Relaxed point defects in Cs2As3 (Fddd)

Each is one defect in a periodic cell, named by the atoms that it adds and removes. Nearby atoms may have rearranged, and its site needn't be the most stable one. Unless it was free, the lattice is the bulk crystal's, which may come from another functional.

One As vacancy (As35Cs24, charge +1, atomic moments summing to 0.8 μB), loosely relaxed in r2SCAN:
59
Lattice="8.3349 0 10.5848 -8.3349 0 10.5848 8.3349 -13.7895 0" pbc="T T T"
As 8.272 -12.415 2.549
As 3.245 -5.952 2.61
As 4.429 -8.026 2.724
As 0.927 -0.79 2.773
Cs 6.228 -10.312 5.056
Cs 6.23 -5.72 5.228
Cs -2.107 -1.133 5.237
Cs 2.067 -3.45 5.345
Cs 2.047 -8.025 5.527
Cs 10.299 -12.755 5.835
As 5.022 -12.379 7.816
As 13.349 -12.863 7.924
As 8.58 -10.31 7.878
As 5.031 -8.231 7.894
As 0.258 -5.715 7.86
As -3.303 -3.627 7.895
As 5.038 -3.228 7.856
As 3.851 -10.299 8.003
As 7.415 -8.232 7.978
As -0.913 -3.636 7.984
As 7.421 -3.219 8.006
As 3.856 -1.164 8.02
As 7.398 -12.384 8.073
As -0.928 -7.785 8.054
Cs 2.039 -12.683 10.041
Cs 10.39 -8.017 10.351
Cs 2.06 -3.456 10.352
Cs 2.036 -7.958 10.484
Cs 10.387 -12.624 10.56
Cs 14.485 -10.311 10.581
Cs 6.226 -5.709 10.643
Cs -2.101 -1.15 10.608
Cs 6.229 -10.298 10.812
Cs -2.12 -5.708 10.827
Cs 6.244 -1.119 10.811
As 11.577 -10.096 13.13
As 0.863 -1.368 13.147
As -5.039 -0.587 13.1
As 1.728 -10.822 13.246
As 8.015 -8.023 13.155
As 0.859 -5.522 13.216
As 3.251 -5.527 13.249
As 4.427 -3.443 13.177
As 3.799 -12.046 13.321
As 9.187 -10.102 13.325
As 9.192 -5.944 13.268
As -0.32 -3.44 13.279
As 3.252 -1.366 13.299
Cs 6.228 -5.703 15.638
Cs -2.142 -1.125 15.632
Cs 10.403 -12.627 15.887
Cs 6.3 -10.285 15.895
Cs 2.057 -7.962 15.991
Cs 2.056 -3.444 16.109
As 5.02 -7.779 18.415
As 0.249 -1.145 18.421
As 7.402 -12.856 18.506
As 3.85 -5.699 18.608
Cs 2.063 -3.401 21.135

One As vacancy (As35Cs24, charge +3), loosely relaxed in r2SCAN:
59
Lattice="8.3349 0 10.5848 -8.3349 0 10.5848 8.3349 -13.7895 0" pbc="T T T"
As 8.376 -12.381 2.586
As 4.439 -8.053 2.628
As 0.966 -0.76 2.566
As 3.26 -5.981 2.69
Cs 6.205 -10.303 5.056
Cs 6.239 -5.766 5.196
Cs -2.192 -1.213 5.279
Cs 2.039 -3.563 5.354
Cs 2.077 -8.056 5.529
Cs 10.319 -12.81 5.899
As 13.368 -12.936 7.949
As 5.046 -12.398 7.871
As 8.608 -10.335 7.876
As 5.069 -8.253 7.945
As 7.449 -8.253 7.921
As 0.265 -5.751 7.922
As -0.906 -3.679 7.911
As 5.048 -3.29 7.886
As 3.884 -1.234 7.932
As 7.423 -12.405 7.986
As 3.886 -10.308 7.993
As -0.907 -7.821 7.993
As -3.298 -3.677 7.955
As 7.433 -3.276 7.992
Cs 2.095 -12.714 9.953
Cs 10.397 -8.064 10.361
Cs 2.064 -3.475 10.354
Cs 14.406 -10.311 10.542
Cs 2.054 -7.933 10.457
Cs 10.428 -3.564 10.512
Cs 10.404 -12.649 10.591
Cs -2.004 -1.214 10.57
Cs 6.25 -5.768 10.68
Cs 6.313 -10.315 10.805
Cs -2.104 -5.749 10.844
Cs 6.198 -1.196 10.832
As 11.604 -10.13 13.222
As 9.207 -5.986 13.194
As 0.875 -5.552 13.25
As 3.257 -5.554 13.214
As -0.305 -3.473 13.235
As 4.443 -3.483 13.218
As 0.877 -1.4 13.201
As -5.016 -0.553 13.24
As 3.811 -12.035 13.291
As 1.795 -10.825 13.264
As 9.211 -10.135 13.256
As 8.034 -8.061 13.263
As 3.262 -1.404 13.258
Cs 6.231 -5.761 15.621
Cs -2.052 -1.186 15.615
Cs 10.42 -12.65 15.871
Cs 6.391 -10.301 15.932
Cs 2.085 -7.932 16.013
Cs 2.074 -3.469 16.1
As 7.429 -12.923 18.516
As 5.037 -7.822 18.486
As 3.868 -5.748 18.549
As 0.256 -1.21 18.532

One As vacancy (As35Cs24, charge -1), relaxed in r2SCAN:
59
Lattice="8.3349 0 10.5848 -8.3349 0 10.5848 8.3349 -13.7895 0" pbc="T T T"
As 8.24 -12.643 2.64
As 3.281 -6.045 2.637
As 4.428 -8.139 2.702
As 0.96 -1.033 2.733
Cs 6.277 -10.412 5.033
Cs 6.223 -5.746 5.24
Cs -1.994 -1.127 5.195
Cs 10.669 -12.588 5.309
Cs 2.112 -3.456 5.304
Cs 2.051 -8.102 5.523
As 5.071 -12.45 7.848
As 8.628 -10.373 7.837
As 5.055 -8.301 7.863
As 0.265 -5.742 7.935
As -0.911 -3.661 7.901
As 7.436 -3.187 7.878
As 3.872 -1.11 7.867
As 13.402 -12.828 8.026
As 3.878 -10.378 8.008
As 7.44 -8.301 7.995
As -0.91 -7.823 7.976
As -3.302 -3.662 7.956
As 5.05 -3.185 8.016
As 7.456 -12.442 8.069
Cs 10.411 -8.1 10.357
Cs 2.044 -3.385 10.354
Cs 10.408 -12.641 10.467
Cs 2.332 -12.699 10.571
Cs 2.114 -8.036 10.573
Cs 6.221 -5.743 10.638
Cs 10.349 -3.507 10.563
Cs -1.99 -10.363 10.68
Cs -2.225 -1.23 10.705
Cs -2.114 -5.745 10.813
Cs 6.273 -1.077 10.844
Cs 6.165 -10.359 10.853
As 0.963 -10.465 13.135
As -5.036 -1.29 13.141
As 11.576 -10.211 13.152
As 8.022 -8.08 13.165
As 0.883 -5.469 13.207
As 3.274 -5.438 13.236
As 4.427 -3.349 13.173
As 0.838 -1.312 13.154
As 3.304 -10.211 13.313
As 9.183 -10.172 13.309
As 9.226 -6.021 13.252
As -0.317 -3.408 13.294
As 3.231 -1.281 13.308
Cs 6.223 -5.742 15.641
Cs -2.177 -1.129 15.606
Cs 6.115 -10.258 15.755
Cs 2.019 -7.986 15.888
Cs 10.408 -12.635 15.995
Cs 2.07 -3.389 16.103
As 7.451 -12.838 18.387
As 5.034 -7.825 18.494
As 3.857 -5.744 18.52
As 0.29 -1.116 18.623

One As vacancy (As35Cs24, charge +2, atomic moments summing to 0.4 μB), loosely relaxed in r2SCAN:
59
Lattice="8.3349 0 10.5848 -8.3349 0 10.5848 8.3349 -13.7895 0" pbc="T T T"
As 8.385 -12.344 2.582
As 4.446 -8.054 2.616
As 3.26 -5.981 2.693
As 0.938 -0.757 2.651
Cs 6.184 -10.312 5.071
Cs 6.237 -5.763 5.201
Cs -2.182 -1.219 5.279
Cs 2.039 -3.532 5.351
Cs 2.081 -8.058 5.514
Cs 10.339 -12.814 5.874
As 8.615 -10.335 7.844
As 13.37 -12.929 7.942
As 5.041 -12.402 7.855
As 7.44 -8.261 7.928
As 5.057 -8.247 7.943
As 0.272 -5.75 7.899
As -3.293 -3.676 7.941
As -0.902 -3.677 7.925
As 5.049 -3.305 7.882
As 7.421 -12.402 8.009
As 3.882 -10.315 8.026
As -0.906 -7.82 8.007
As 7.429 -3.294 7.998
As 3.882 -1.235 7.962
Cs 2.096 -12.75 9.992
Cs 10.393 -8.059 10.369
Cs 2.05 -7.911 10.439
Cs 2.076 -3.477 10.367
Cs 14.401 -10.318 10.527
Cs 10.411 -12.665 10.588
Cs -2.006 -1.225 10.57
Cs 6.245 -5.763 10.676
Cs 6.314 -10.317 10.795
Cs -2.103 -5.747 10.825
Cs 6.216 -1.202 10.81
As 1.809 -10.824 13.248
As 11.601 -10.131 13.216
As 9.208 -5.983 13.184
As 0.876 -5.554 13.247
As 3.264 -5.56 13.212
As -0.307 -3.478 13.235
As 4.443 -3.481 13.219
As 0.877 -1.404 13.182
As -5 -0.551 13.194
As 3.811 -12.006 13.295
As 9.21 -10.136 13.251
As 8.029 -8.06 13.267
As 3.267 -1.402 13.273
Cs 6.236 -5.753 15.638
Cs -2.07 -1.208 15.652
Cs 10.409 -12.666 15.87
Cs 6.393 -10.308 15.939
Cs 2.084 -7.909 16.027
Cs 2.065 -3.472 16.091
As 7.422 -12.932 18.512
As 5.039 -7.815 18.463
As 0.265 -1.224 18.497
As 3.86 -5.744 18.568
Cs 2.089 -3.522 21.105

One interstitial Cs atom (As36Cs25, charge +1), loosely relaxed in r2SCAN:
61
Lattice="8.3349 0 10.5848 -8.3349 0 10.5848 8.3349 -13.7895 0" pbc="T T T"
As 0.842 -0.976 2.531
As 3.258 -5.994 2.625
As 7.952 -12.726 2.753
As 4.473 -8.043 2.766
Cs 6.206 -10.313 5.141
Cs 6.248 -5.754 5.245
Cs -2.172 -1.205 5.163
Cs 2.038 -3.474 5.333
Cs 10.355 -12.788 5.512
Cs 2.118 -8.083 5.609
As 7.49 -3.151 7.703
As 8.652 -10.474 7.816
As -1.038 -7.831 7.8
As -0.986 -3.693 7.774
As 3.906 -1.158 7.785
As 7.446 -12.55 7.876
As 5.05 -12.426 7.866
As 0.171 -5.773 7.919
As 5.106 -3.208 7.879
As 13.405 -12.873 8.007
As 5.151 -8.291 8.047
As -3.369 -3.687 7.957
As 7.531 -8.402 8.217
As 3.973 -10.338 8.382
Cs 2.047 -3.477 10.229
Cs 2.019 -12.653 10.379
Cs 10.467 -8.11 10.415
Cs 6.693 -5.362 10.399
Cs 10.531 -12.709 10.454
Cs 1.453 -8.118 10.458
Cs -6.195 -3.425 10.495
Cs 14.491 -10.406 10.63
Cs -2.172 -1.266 10.551
Cs 6.249 -1.159 10.735
Cs -2.194 -5.75 10.75
Cs 6.8 -11.082 10.856
Cs 4.874 -8.214 11.809
As 3.145 -5.516 13.036
As 4.37 -12.668 13.124
As -0.358 -3.425 13.053
As 3.259 -1.416 13.071
As 0.761 -10.64 13.152
As 11.674 -10.14 13.179
As 8.086 -8.129 13.21
As 4.419 -3.499 13.182
As 0.874 -1.383 13.156
As 9.208 -6.024 13.294
As 0.77 -5.514 13.293
As -5.112 -0.969 13.268
As 9.303 -10.172 13.441
As 3.125 -10.665 13.506
Cs 6.161 -5.763 15.604
Cs -2.074 -1.094 15.556
Cs 6.18 -10.397 15.857
Cs 10.49 -12.688 15.956
Cs 1.952 -8.056 15.971
Cs 2.064 -3.426 15.998
As 7.449 -12.833 18.37
As 3.763 -5.746 18.406
As 4.92 -7.829 18.514
As 0.322 -1.095 18.552

One interstitial As atom (As37Cs24, charge +1), relaxed in r2SCAN:
61
Lattice="8.3349 0 10.5848 -8.3349 0 10.5848 8.3349 -13.7895 0" pbc="T T T"
As 8.122 -12.74 2.569
As 3.27 -5.937 2.691
As 0.985 -1.008 2.749
As 4.479 -7.992 2.824
Cs 6.361 -10.497 4.788
Cs 6.254 -5.49 5.117
Cs -2.073 -1.214 5.194
Cs 2.088 -3.468 5.427
Cs 10.586 -12.775 5.496
Cs 2.026 -7.951 5.626
As 5.327 -8.257 7.385
As 3.997 -10.306 7.681
As 7.604 -12.435 7.886
As 8.783 -10.456 7.855
As 7.698 -8.36 7.922
As -0.952 -3.637 7.853
As 7.472 -3.224 7.932
As 3.902 -1.171 7.938
As 5.225 -12.387 7.973
As -0.967 -7.787 7.96
As -3.337 -3.622 8.026
As 5.088 -3.243 8.02
As 13.407 -12.88 8.091
As 0.214 -5.713 8.065
As 3.964 -8.541 9.339
Cs 2.121 -12.57 10.339
Cs 2.074 -3.445 10.359
Cs 10.48 -8.002 10.457
Cs 10.348 -3.486 10.549
Cs 10.548 -12.651 10.625
Cs 14.536 -10.39 10.627
Cs -2.049 -1.177 10.646
Cs 6.17 -5.805 10.708
Cs -2.209 -5.621 10.834
Cs 6.297 -1.211 10.854
Cs 6.44 -10.474 10.954
Cs 1.165 -7.9 11.084
As -4.977 -0.973 13.038
As -0.295 -3.296 13.142
As 3.33 -10.609 13.183
As 11.655 -10.079 13.224
As 8.072 -8.047 13.221
As 3.199 -5.468 13.174
As 3.314 -1.34 13.156
As 4.513 -12.684 13.27
As 9.218 -5.959 13.326
As 4.438 -3.437 13.342
As 0.929 -1.257 13.301
As 0.957 -10.68 13.406
As 9.272 -10.105 13.416
As 0.836 -5.353 13.537
Cs 6.206 -5.755 15.679
Cs -2.072 -1.137 15.695
Cs 10.399 -12.669 15.932
Cs 6.235 -10.322 15.883
Cs 2.223 -7.99 15.887
Cs 2.11 -3.308 16.176
As 7.457 -12.859 18.476
As 3.811 -5.697 18.485
As 4.984 -7.775 18.619
As 0.306 -1.139 18.628

One interstitial As atom (As37Cs24, charge -1), loosely relaxed in r2SCAN:
61
Lattice="8.3349 0 10.5848 -8.3349 0 10.5848 8.3349 -13.7895 0" pbc="T T T"
As 8.064 -12.665 2.571
As 4.566 -8.047 2.649
As 3.398 -5.957 2.627
As 0.883 -0.982 2.702
Cs 6.308 -10.397 5.048
Cs 6.329 -5.732 5.215
Cs -2.043 -1.171 5.191
Cs 2.134 -3.455 5.337
Cs 10.404 -12.679 5.473
Cs 2.153 -8.021 5.475
As 3.9 -10.352 7.795
As 7.46 -8.292 7.789
As 0.343 -5.716 7.843
As 5.058 -3.176 7.796
As 13.358 -12.804 7.866
As 7.448 -12.432 7.904
As -3.206 -3.614 7.892
As 5.06 -12.429 8.002
As 5.078 -8.277 7.977
As -0.863 -7.776 8.034
As -0.815 -3.63 8.023
As 3.873 -1.109 8.039
As 8.627 -10.36 8.072
As 7.436 -3.147 8.055
Cs 10.495 -8.042 10.343
Cs 2.106 -12.668 10.362
Cs 2.019 -8.13 10.43
Cs 2.18 -3.548 10.396
Cs 10.418 -12.624 10.529
Cs -2.041 -10.303 10.619
Cs 6.276 -5.772 10.654
Cs -2.062 -1.122 10.665
Cs 6.192 -10.222 10.845
Cs -2.034 -5.701 10.797
Cs 6.255 -1.095 10.8
As 11.735 -10.139 13.146
As 4.164 -7.456 13.09
As 4.513 -3.42 13.102
As -5.062 -1.047 13.134
As 4.449 -12.755 13.235
As 0.905 -10.586 13.215
As 3.297 -10.641 13.206
As 9.351 -10.121 13.247
As 8.178 -8.039 13.175
As 9.349 -5.958 13.193
As 0.869 -5.503 13.152
As 0.958 -1.357 13.152
As -0.251 -3.401 13.351
As 3.335 -1.359 13.381
As 3.236 -5.427 13.815
Cs 6.157 -10.096 15.645
Cs 6.383 -5.699 15.641
Cs -2.094 -1.079 15.643
Cs 10.406 -12.576 15.913
Cs 2.1 -8.137 16.01
Cs 2.079 -3.318 16.222
As 5.092 -7.741 18.416
As 0.255 -1.059 18.437
As 7.408 -12.78 18.552
As 3.925 -5.67 18.615
Cs 2.059 -3.451 21.095

One interstitial As atom (As37Cs24, charge -3), loosely relaxed in r2SCAN:
61
Lattice="8.3349 0 10.5848 -8.3349 0 10.5848 8.3349 -13.7895 0" pbc="T T T"
As 8.036 -12.62 2.573
As 4.589 -8.045 2.643
As 3.419 -5.955 2.667
As 0.927 -0.967 2.672
Cs 6.308 -10.388 5.071
Cs -2.009 -1.158 5.16
Cs 6.299 -5.723 5.269
Cs 2.099 -3.416 5.309
Cs 10.427 -12.655 5.391
Cs 2.149 -8.043 5.479
As 0.285 -5.735 7.743
As 13.402 -12.846 7.849
As 3.878 -10.387 7.798
As 7.429 -8.295 7.834
As -3.265 -3.636 7.846
As 5.051 -3.216 7.832
As 7.452 -12.438 7.886
As 5.062 -12.453 8.003
As 5.042 -8.304 8.028
As -0.911 -7.796 8.02
As -0.875 -3.656 7.983
As 3.877 -1.133 8.009
As 8.62 -10.359 8.098
As 7.441 -3.228 8.054
Cs 2.103 -12.682 10.43
Cs 1.997 -8.063 10.45
Cs 10.489 -8.046 10.363
Cs 2.109 -3.461 10.475
Cs 10.426 -12.674 10.558
Cs -2.038 -10.353 10.601
Cs -2.016 -1.151 10.721
Cs 6.14 -5.849 10.785
Cs -2.036 -5.707 10.769
Cs 6.28 -1.13 10.8
Cs 6.186 -10.299 10.872
As -4.99 -1.122 13.145
As 4.465 -12.802 13.206
As 0.795 -10.499 13.172
As 3.255 -10.523 13.233
As 9.35 -10.124 13.234
As 11.741 -10.131 13.169
As 4.101 -8.005 13.215
As 8.191 -8.035 13.206
As 9.365 -5.953 13.207
As 3.224 -5.576 13.197
As 4.532 -3.28 13.242
As 0.956 -1.365 13.181
As 0.735 -5.614 13.275
As -0.325 -3.481 13.275
As 3.386 -1.199 13.286
Cs 6.145 -10.198 15.643
Cs 6.19 -5.772 15.556
Cs -2.057 -1.147 15.619
Cs 10.388 -12.666 15.877
Cs 1.996 -8.019 15.98
Cs 2.103 -3.431 15.983
As 5.038 -7.788 18.394
As 0.292 -1.154 18.423
As 7.461 -12.856 18.526
As 3.884 -5.701 18.634
Cs 2.042 -3.424 21.114

One interstitial As atom (As37Cs24, charge -2, atomic moments summing to 0.5 μB), relaxed in r2SCAN:
61
Lattice="8.3349 0 10.5848 -8.3349 0 10.5848 8.3349 -13.7895 0" pbc="T T T"
As 8.052 -12.624 2.573
As 4.581 -8.042 2.646
As 3.409 -5.953 2.664
As 0.914 -0.953 2.683
Cs 6.307 -10.392 5.057
Cs -2.035 -1.153 5.173
Cs 6.291 -5.733 5.263
Cs 2.103 -3.417 5.316
Cs 10.419 -12.66 5.44
Cs 2.154 -8.039 5.486
As 13.405 -12.851 7.847
As 3.885 -10.389 7.795
As 7.432 -8.299 7.825
As 0.282 -5.732 7.756
As -3.26 -3.637 7.849
As 5.048 -3.211 7.816
As 7.459 -12.443 7.891
As 5.07 -12.452 8.004
As 5.048 -8.31 8.017
As -0.905 -7.794 8.024
As -0.871 -3.649 7.963
As 3.876 -1.131 8.021
As 8.618 -10.362 8.093
As 7.432 -3.233 8.067
Cs 2.102 -12.669 10.398
Cs 2.011 -8.095 10.415
Cs 10.493 -8.043 10.363
Cs 2.083 -3.432 10.403
Cs 10.431 -12.66 10.547
Cs -2.051 -10.343 10.601
Cs 6.171 -5.881 10.737
Cs -2.036 -1.151 10.69
Cs -2.027 -5.702 10.791
Cs 6.26 -1.142 10.822
Cs 6.192 -10.29 10.874
As 3.251 -5.567 13.066
As -5.015 -1.066 13.141
As 4.457 -12.744 13.219
As 0.851 -10.514 13.179
As 9.349 -10.122 13.244
As 11.737 -10.129 13.173
As 4.068 -8.005 13.24
As 8.185 -8.035 13.205
As 9.358 -5.952 13.205
As 4.481 -3.362 13.233
As 0.922 -1.354 13.201
As 3.273 -10.531 13.28
As 0.825 -5.597 13.286
As -0.283 -3.473 13.255
As 3.331 -1.258 13.271
Cs 6.192 -5.789 15.556
Cs -2.071 -1.146 15.613
Cs 6.168 -10.184 15.68
Cs 10.39 -12.654 15.896
Cs 2 -8.004 16.02
Cs 2.099 -3.45 16.027
As 5.047 -7.778 18.413
As 0.282 -1.162 18.42
As 7.459 -12.863 18.55
As 3.885 -5.698 18.636
Cs 2.048 -3.429 21.111

Cs in place of one As atom (As35Cs25, charge +2, atomic moments summing to 0.8 μB), loosely relaxed in r2SCAN:
60
Lattice="8.3349 0 10.5848 -8.3349 0 10.5848 8.3349 -13.7895 0" pbc="T T T"
As 8.353 -12.47 2.528
As 4.372 -8.095 2.561
As 3.204 -6.02 2.72
As 0.924 -0.874 2.815
Cs 6.202 -10.352 5.02
Cs 6.131 -5.779 5.213
Cs -2.107 -1.186 5.189
Cs 2.062 -3.485 5.355
Cs 2.044 -8.067 5.51
Cs 10.408 -12.76 5.783
As 0.215 -5.74 7.825
As 5.044 -3.31 7.794
As 13.406 -12.962 7.948
As 5.027 -12.487 7.87
As 7.407 -12.473 7.852
As 3.811 -10.431 7.867
As 7.309 -8.324 7.915
As -3.322 -3.671 7.875
As 8.545 -10.372 7.955
As -0.979 -7.805 8.024
As -0.945 -3.669 8.039
As 7.42 -3.355 8.014
As 4.937 -8.348 8.108
As 3.895 -1.245 8.077
Cs 2.113 -12.831 10.108
Cs 10.358 -8.097 10.342
Cs 1.871 -8.019 10.34
Cs 2.046 -3.518 10.333
Cs 10.4 -12.7 10.518
Cs 6.332 -10.567 10.643
Cs 14.444 -10.381 10.57
Cs 6.236 -5.738 10.571
Cs -2.098 -1.191 10.598
Cs -2.177 -5.78 10.802
Cs 6.279 -1.271 10.857
As 9.16 -6.015 13.108
As 3.188 -5.549 13.081
As -0.35 -3.496 13.13
As 3.225 -1.428 13.133
As -5.044 -0.721 13.119
As 1.828 -10.915 13.225
As 9.163 -10.189 13.187
As 0.842 -1.436 13.228
As 3.879 -12.205 13.308
As 11.551 -10.175 13.262
As 7.999 -8.101 13.303
As 0.806 -5.581 13.317
As 4.401 -3.497 13.274
Cs 4.516 -8.69 13.731
Cs 6.303 -5.586 15.646
Cs -2.125 -1.174 15.644
Cs 10.458 -12.77 15.866
Cs 2.05 -3.483 16.057
Cs 6.754 -10.53 16.235
Cs 1.746 -7.762 16.255
As 4.992 -7.817 18.206
As 0.257 -1.295 18.387
As 3.84 -5.746 18.577
As 7.45 -13.013 18.685
Cs 2.073 -3.482 21.127

Cs in place of one As atom (As35Cs25, charge +4), loosely relaxed in r2SCAN:
60
Lattice="8.3349 0 10.5848 -8.3349 0 10.5848 8.3349 -13.7895 0" pbc="T T T"
As 8.369 -12.477 2.6
As 4.387 -8.061 2.602
As 0.937 -0.858 2.602
As 3.211 -5.996 2.687
Cs 6.151 -10.29 5.038
Cs 6.145 -5.775 5.19
Cs -2.176 -1.21 5.234
Cs 2.033 -3.539 5.359
Cs 2.058 -8.052 5.538
Cs 10.384 -12.798 5.926
As 5.035 -12.463 7.824
As 7.416 -12.444 7.821
As 8.572 -10.353 7.825
As 0.224 -5.713 7.846
As -3.335 -3.647 7.898
As 5.044 -3.316 7.851
As 13.408 -12.976 7.996
As 3.849 -10.395 8.029
As 7.366 -8.295 7.955
As -0.965 -7.773 7.998
As -0.95 -3.651 8.013
As 7.43 -3.352 7.963
As 3.905 -1.254 7.962
As 4.997 -8.326 8.086
Cs 2.153 -12.852 9.983
Cs 10.356 -8.08 10.338
Cs 1.866 -7.922 10.315
Cs 2.027 -3.489 10.313
Cs 14.354 -10.286 10.505
Cs 10.421 -3.588 10.506
Cs 10.416 -12.672 10.551
Cs 6.264 -5.719 10.604
Cs -2.047 -1.206 10.567
Cs 6.443 -10.555 10.708
Cs -2.165 -5.749 10.819
Cs 6.211 -1.277 10.863
As 1.792 -10.94 13.242
As 9.18 -10.162 13.248
As 11.572 -10.141 13.229
As 9.162 -6 13.175
As 0.807 -5.552 13.245
As 3.185 -5.52 13.168
As -0.346 -3.461 13.194
As 4.406 -3.473 13.204
As 0.841 -1.396 13.191
As 3.219 -1.404 13.188
As 3.825 -12.167 13.293
As 8.005 -8.084 13.282
As -5.042 -0.68 13.281
Cs 4.562 -8.637 13.565
Cs 6.282 -5.582 15.619
Cs -2.047 -1.179 15.634
Cs 10.465 -12.713 15.87
Cs 2.064 -3.453 16.082
Cs 6.743 -10.476 16.228
Cs 1.763 -7.707 16.241
As 4.994 -7.794 18.24
As 0.262 -1.297 18.528
As 7.467 -13.007 18.643
As 3.844 -5.724 18.565

Cs in place of one As atom (As35Cs25, charge +3, atomic moments summing to 0.4 μB), relaxed in r2SCAN:
60
Lattice="8.3349 0 10.5848 -8.3349 0 10.5848 8.3349 -13.7895 0" pbc="T T T"
As 8.382 -12.482 2.589
As 4.373 -8.082 2.554
As 3.193 -6.018 2.721
As 0.912 -0.854 2.659
Cs 6.157 -10.314 5.039
Cs 6.13 -5.783 5.184
Cs -2.177 -1.226 5.235
Cs 2.038 -3.53 5.372
Cs 2.045 -8.06 5.507
Cs 10.439 -12.768 5.848
As 5.038 -12.486 7.817
As 7.419 -12.461 7.811
As 0.225 -5.728 7.826
As 5.039 -3.329 7.806
As 3.825 -10.428 7.94
As 8.553 -10.355 7.855
As 7.323 -8.307 7.927
As -3.32 -3.679 7.883
As 13.42 -12.989 7.996
As -0.982 -7.782 8.016
As -0.941 -3.665 8.035
As 7.414 -3.365 8.001
As 3.893 -1.27 8.035
As 4.953 -8.34 8.064
Cs 2.169 -12.896 10.032
Cs 10.348 -8.092 10.347
Cs 1.875 -7.967 10.326
Cs 2.041 -3.517 10.33
Cs 10.397 -12.7 10.541
Cs 14.355 -10.313 10.516
Cs 10.429 -3.566 10.513
Cs 6.231 -5.756 10.595
Cs -2.062 -1.201 10.58
Cs 6.372 -10.552 10.673
Cs -2.174 -5.779 10.808
Cs 6.227 -1.319 10.837
As 9.149 -6.007 13.115
As 3.175 -5.55 13.101
As -0.357 -3.49 13.141
As 3.225 -1.423 13.149
As 1.8 -10.955 13.177
As 9.151 -10.19 13.192
As 0.843 -1.436 13.228
As -5.05 -0.726 13.216
As 3.854 -12.184 13.283
As 11.54 -10.153 13.256
As 8 -8.098 13.314
As 0.793 -5.579 13.307
As 4.389 -3.499 13.278
Cs 4.55 -8.673 13.758
Cs 6.304 -5.573 15.655
Cs -2.082 -1.183 15.656
Cs 10.464 -12.758 15.847
Cs 2.048 -3.476 16.056
Cs 6.801 -10.529 16.25
Cs 1.735 -7.678 16.278
As 4.988 -7.813 18.198
As 0.281 -1.313 18.464
As 3.836 -5.748 18.576
As 7.466 -13.04 18.733

Cs in place of one As atom (As35Cs25, charge +1, atomic moments summing to 0.4 μB), loosely relaxed in r2SCAN:
60
Lattice="8.3349 0 10.5848 -8.3349 0 10.5848 8.3349 -13.7895 0" pbc="T T T"
Cs 2.056 -3.354 0.052
As 8.358 -12.502 2.489
As 4.376 -8.103 2.576
As 3.199 -6.031 2.717
As 0.982 -0.884 3.032
Cs 6.271 -10.353 4.985
Cs 6.123 -5.759 5.23
Cs -2.028 -1.165 5.157
Cs 2.094 -3.418 5.317
Cs 2.029 -8.07 5.519
Cs 10.418 -12.737 5.802
As 5.036 -12.478 7.844
As 7.416 -12.455 7.795
As 3.83 -10.418 7.797
As 0.215 -5.747 7.83
As 5.038 -3.297 7.8
As 7.334 -8.308 7.881
As -3.33 -3.67 7.878
As 13.401 -12.955 7.994
As 8.56 -10.363 7.978
As -0.983 -7.817 8.035
As -0.952 -3.675 8.046
As 7.421 -3.322 8.008
As 4.96 -8.342 8.108
As 3.893 -1.237 8.147
Cs 2.117 -12.775 10.068
Cs 1.854 -8.064 10.345
Cs 10.354 -8.093 10.334
Cs 2.033 -3.526 10.305
Cs 10.39 -12.711 10.505
Cs 14.509 -10.412 10.623
Cs 6.25 -5.728 10.564
Cs -2.184 -1.156 10.645
Cs 6.289 -10.566 10.69
Cs -2.187 -5.773 10.809
Cs 6.351 -1.261 10.889
As -5.039 -0.744 12.873
As 9.15 -6.027 13.125
As 3.189 -5.572 13.08
As -0.354 -3.501 13.135
As 3.224 -1.443 13.126
As 1.804 -10.936 13.184
As 9.156 -10.203 13.189
As 0.841 -1.442 13.239
As 11.548 -10.184 13.264
As 7.987 -8.115 13.292
As 0.802 -5.59 13.325
As 4.399 -3.513 13.277
As 3.914 -12.223 13.411
Cs 4.5 -8.778 13.639
Cs 6.286 -5.611 15.639
Cs -2.229 -1.127 15.608
Cs 10.46 -12.78 15.882
Cs 2.044 -3.49 16.088
Cs 6.668 -10.562 16.212
Cs 1.76 -7.83 16.24
As 4.982 -7.818 18.227
As 0.272 -1.269 18.343
As 3.822 -5.743 18.579
As 7.449 -13.005 18.687

As in place of one Cs atom (As37Cs23, charge +2), loosely relaxed in r2SCAN:
60
Lattice="8.3349 0 10.5848 -8.3349 0 10.5848 8.3349 -13.7895 0" pbc="T T T"
As 4.429 -8.073 2.568
As 8.086 -12.565 2.72
As 3.254 -5.994 2.693
As 0.998 -0.557 3.602
Cs 6.161 -10.361 5.119
As 11.409 -13.611 5.181
Cs 6.246 -5.845 5.174
Cs 1.988 -3.684 5.406
Cs -2.223 -1.159 5.405
Cs 2.073 -8.063 5.511
As 3.836 -1.079 7.557
As 4.977 -3.173 7.749
As 13.396 -12.817 7.93
As 8.566 -10.366 7.895
As 7.402 -8.284 7.922
As -0.922 -7.806 7.922
As -0.942 -3.676 7.855
As 7.37 -3.228 7.919
As 5.011 -12.424 7.991
As 7.404 -12.429 7.977
As 3.809 -10.351 8.014
As 5.008 -8.277 7.967
As 0.244 -5.738 8.023
As -3.326 -3.682 8.067
Cs 2.142 -12.736 10.292
Cs 10.376 -8.076 10.335
Cs 2.084 -3.468 10.314
Cs 10.388 -12.605 10.419
Cs 2.068 -7.934 10.395
Cs 10.438 -3.66 10.493
Cs 14.488 -10.272 10.582
Cs -1.933 -1.21 10.556
Cs 6.221 -5.827 10.65
Cs 6.266 -10.306 10.795
Cs -2.108 -5.756 10.831
Cs 6.101 -1.111 10.847
As 0.825 -10.504 12.997
As 3.17 -10.442 13.061
As 9.199 -5.995 13.142
As 4.471 -3.478 13.138
As 0.921 -1.397 13.068
As 9.199 -10.141 13.21
As 11.587 -10.144 13.215
As 0.901 -5.558 13.172
As 3.283 -5.545 13.239
As 8.02 -8.066 13.273
As -0.256 -3.475 13.272
As 3.302 -1.397 13.29
As -5.009 -0.833 13.51
As 4.309 -12.362 13.784
Cs 6.225 -5.747 15.65
Cs -1.831 -1.161 15.554
Cs 10.486 -12.627 15.868
Cs 6.363 -10.216 15.958
Cs 2.097 -8.176 15.99
Cs 2.115 -3.488 16.071
As 7.463 -12.922 18.456
As 3.844 -5.758 18.45
As 5.029 -7.82 18.577
As 0.229 -1.207 18.675
